Relaxed crystal structures

Ho2O2S (P-3m1), relaxed in r2SCAN:
{"group": "P-3m1", "cell": {"a": 3.76, "c": 6.549}, "sites": [["Ho", "2d", "1/3", "2/3", 0.2834], ["O", "2d", "1/3", "2/3", 0.6289], ["S", "1a", 0, 0, 0]]}

Rb2PbO2 (P-1), relaxed in r2SCAN:
{"group": "P-1", "cell": {"a": 7.562, "b": 7.807, "c": 10.424, "alpha": 84.96, "beta": 70.49, "gamma": 61.05}, "sites": [["Rb", "2i", 0.066, 0.451, 0.1723], ["Rb", "2i", 0.072, 0.936, 0.1802], ["Rb", "2i", 0.2399, 0.2644, 0.4945], ["Rb", "2i", 0.3921, 0.5697, 0.8628], ["Pb", "2i", 0.3056, 0.7069, 0.4709], ["Pb", "2i", 0.401, 0.0579, 0.8728], ["O", "2i", 0.0686, 0.2129, 0.9808], ["O", "2i", 0.1985, 0.5939, 0.3526], ["O", "2i", 0.3403, 0.4876, 0.6252], ["O", "2i", 0.4959, 0.8082, 0.0075]]}

Ho2O2Se (P-3m1), relaxed in r2SCAN:
{"group": "P-3m1", "cell": {"a": 3.799, "c": 6.753}, "sites": [["Ho", "2d", "1/3", "2/3", 0.2915], ["O", "2d", "1/3", "2/3", 0.6252], ["Se", "1a", 0, 0, 0]]}

Cs2PbO2 (P-1), relaxed in r2SCAN:
{"group": "P-1", "cell": {"a": 7.855, "b": 8.144, "c": 10.947, "alpha": 77.07, "beta": 70.7, "gamma": 61.26}, "sites": [["Cs", "2i", -0.0007, 0.2459, 0.4963], ["Cs", "2i", 0.015, 0.0506, 0.1747], ["Cs", "2i", 0.4652, 0.9309, 0.8582], ["Cs", "2i", 0.4931, 0.4392, 0.8168], ["Pb", "2i", 0.0394, 0.558, 0.1211], ["Pb", "2i", 0.4958, 0.1953, 0.5284], ["O", "2i", 0.189, 0.3183, 0.9923], ["O", "2i", 0.2103, 0.7078, 0.0215], ["O", "2i", 0.2908, 0.916, 0.3597], ["O", "2i", 0.3357, 0.0149, 0.6198]]}

K2PbO2 (P-1), relaxed in r2SCAN:
{"group": "P-1", "cell": {"a": 7.317, "b": 7.528, "c": 9.958, "alpha": 84.84, "beta": 70.05, "gamma": 61.22}, "sites": [["K", "2i", 0.067, 0.452, 0.1681], ["K", "2i", 0.0794, 0.9268, 0.1736], ["K", "2i", 0.2343, 0.2735, 0.495], ["K", "2i", 0.3955, 0.5681, 0.8617], ["Pb", "2i", 0.2974, 0.7162, 0.4751], ["Pb", "2i", 0.3991, 0.0598, 0.8668], ["O", "2i", 0.0567, 0.2176, 0.9859], ["O", "2i", 0.1909, 0.5983, 0.3489], ["O", "2i", 0.337, 0.48, 0.6306], ["O", "2i", 0.4984, 0.7993, 0.0072]]}
